Relaxed surfaces of NbSi2 (Fddd)

Miller indices refer to the conventional cell with roughly a = 8.4 Å, b = 4.8 Å, c = 8.7 Å. A slab's termination, or an adsorbate's site, needn't be the most stable one. Unless it was free, the lattice is the bulk crystal's, which may come from another functional.

A (311) slab (8 Nb and 16 Si atoms), relaxed in r2SCAN:
24
Lattice="4.9402 0 0 -1.4509 7.5903 0 0 0 22.6258" pbc="T T F"
Si 3.473 6.034 7.501
Si 1.202 1.098 7.578
Nb 2.363 3.522 7.715
Si 3.638 1.304 7.957
Si -0.114 4.048 8.058
Nb 1.014 6.456 8.204
Si 1.131 2.461 9.732
Nb 0.008 0.009 9.841
Si 2.352 5.145 9.957
Si -0.124 5.373 10.321
Nb 3.604 2.929 10.391
Si 2.475 0.454 10.479
Si 2.321 6.591 12.146
Nb 1.192 4.115 12.235
Si -0.019 1.672 12.305
Si 2.444 1.9 12.669
Nb -0.152 7.036 12.785
Si 3.665 4.583 12.894
Nb 3.783 0.588 14.422
Si -0.03 2.996 14.568
Si 1.158 5.74 14.669
Nb 2.433 3.523 14.911
Si 3.595 5.947 15.048
Si 1.324 1.01 15.125

A (311) slab with F added as an adsorbate (1 F, 16 Nb and 32 Si atoms), relaxed in r2SCAN with the first 24 atoms held:
49
Lattice="3.4893 7.5903 0 -9.8803 0 0 0 0 22.6258" pbc="T T F"
Si -8.679 1.098 6.328
Si -3.738 1.098 6.328
Si -6.408 6.034 6.251
Si -1.467 6.034 6.251
Nb -7.517 3.522 6.465
Nb -2.577 3.522 6.465
Si -6.242 1.304 6.707
Si -1.302 1.304 6.707
Si -5.054 4.048 6.808
Si -0.114 4.048 6.808
Nb -3.927 6.456 6.954
Nb 1.014 6.456 6.954
Si -3.809 2.461 8.482
Si 1.131 2.461 8.482
Nb -9.872 0.009 8.591
Nb -4.932 0.009 8.591
Si -2.588 5.145 8.707
Si 2.352 5.145 8.707
Nb -6.276 2.929 9.141
Nb -1.336 2.929 9.141
Si -5.065 5.373 9.071
Si -0.124 5.373 9.071
Si -7.405 0.454 9.229
Si -2.465 0.454 9.229
Si -2.623 6.591 10.888
Si 2.322 6.588 10.885
Si -4.95 1.674 11.044
Si -0.022 1.677 11.049
Nb -3.761 4.124 10.963
Nb 1.167 4.126 10.99
Si -7.437 1.92 11.427
Si -2.498 1.906 11.432
Nb -0.156 7.034 11.5
Nb -5.091 7.043 11.552
Si -6.223 4.583 11.676
Si -1.311 4.581 11.682
Nb -6.087 0.605 13.167
Nb -1.146 0.578 13.169
Si -4.911 2.984 13.224
Si -0.018 3.002 13.236
Si -3.742 5.754 13.396
Si 1.161 5.761 13.424
Nb -7.43 3.528 13.708
Si -6.262 5.941 13.804
Si -1.287 6.021 13.783
Si -3.592 0.885 13.879
Si -8.558 1.02 13.907
Nb -2.488 3.535 14.004
F -2.519 3.596 15.881
